Relaxed structures: TiN(001) on MoN(10−10) (δ-MoN structure)

The metal film is strained to fit the substrate, and the learned potential PET-MAD placed it. DFT then relaxed the substrate's upper half and the film's two nearest planes, with the rest of the film rigid.

The substrate's slab alone (16 Mo and 16 N atoms), relaxed in r2SCAN+rVV10:
32
Lattice="0 5.6299 0 -5.7234 0 0 0 0 28.4291" pbc="T T F"
N -1.424 4.196 5.5
N -1.422 1.383 5.604
N -4.287 4.186 5.59
Mo -2.812 2.825 6.243
Mo -2.816 5.578 6.24
Mo -0.028 5.572 6.238
Mo -0.038 2.823 6.262
N -4.288 1.391 6.772
N -2.849 4.162 7.829
N -0.004 4.248 7.83
Mo -4.236 0.009 8.526
Mo -4.334 2.783 8.55
Mo -1.493 0.021 8.553
Mo -1.375 2.792 8.59
N 0 1.276 9.42
N -2.862 1.454 9.421
N -4.285 4.232 10.232
N -1.43 4.236 10.268
Mo -5.707 2.804 11.071
Mo -2.871 2.831 11.129
Mo -5.713 5.573 11.134
Mo -2.868 5.6 11.152
N -4.299 1.405 11.844
N -1.422 1.405 11.837
N -2.861 4.235 12.908
Mo -4.337 0.042 13.436
Mo -1.387 0.046 13.433
Mo -4.331 2.795 13.42
Mo -1.392 2.79 13.409
N -2.859 1.447 14.081
N -0.002 4.228 14.062
N -0.001 1.417 14.173

The strained film alone (16 N and 16 Ti atoms), relaxed in r2SCAN+rVV10:
32
Lattice="0 5.6299 0 -5.7234 0 0 0 0 28.4291" pbc="T T F"
N -3.724 1.044 16.057
N -0.862 1.044 16.057
N -3.724 3.859 16.057
N -0.862 3.859 16.057
Ti -5.154 2.451 16.261
Ti -2.292 2.451 16.261
Ti -5.154 5.266 16.261
Ti -2.292 5.266 16.261
Ti -3.723 1.044 18.296
Ti -0.861 1.044 18.296
N -5.154 2.452 18.317
N -2.292 2.452 18.317
Ti -3.723 3.859 18.296
Ti -0.861 3.859 18.296
N -5.154 5.267 18.317
N -2.292 5.267 18.317
N -3.723 1.045 20.491
N -0.861 1.045 20.491
Ti -5.154 2.452 20.491
Ti -2.292 2.452 20.491
N -3.723 3.86 20.491
N -0.861 3.86 20.491
Ti -5.154 5.267 20.491
Ti -2.292 5.267 20.491
Ti -3.723 1.045 22.604
Ti -0.861 1.045 22.604
N -5.154 2.452 22.604
N -2.292 2.452 22.604
Ti -3.723 3.86 22.604
Ti -0.861 3.86 22.604
N -5.154 5.267 22.604
N -2.292 5.267 22.604
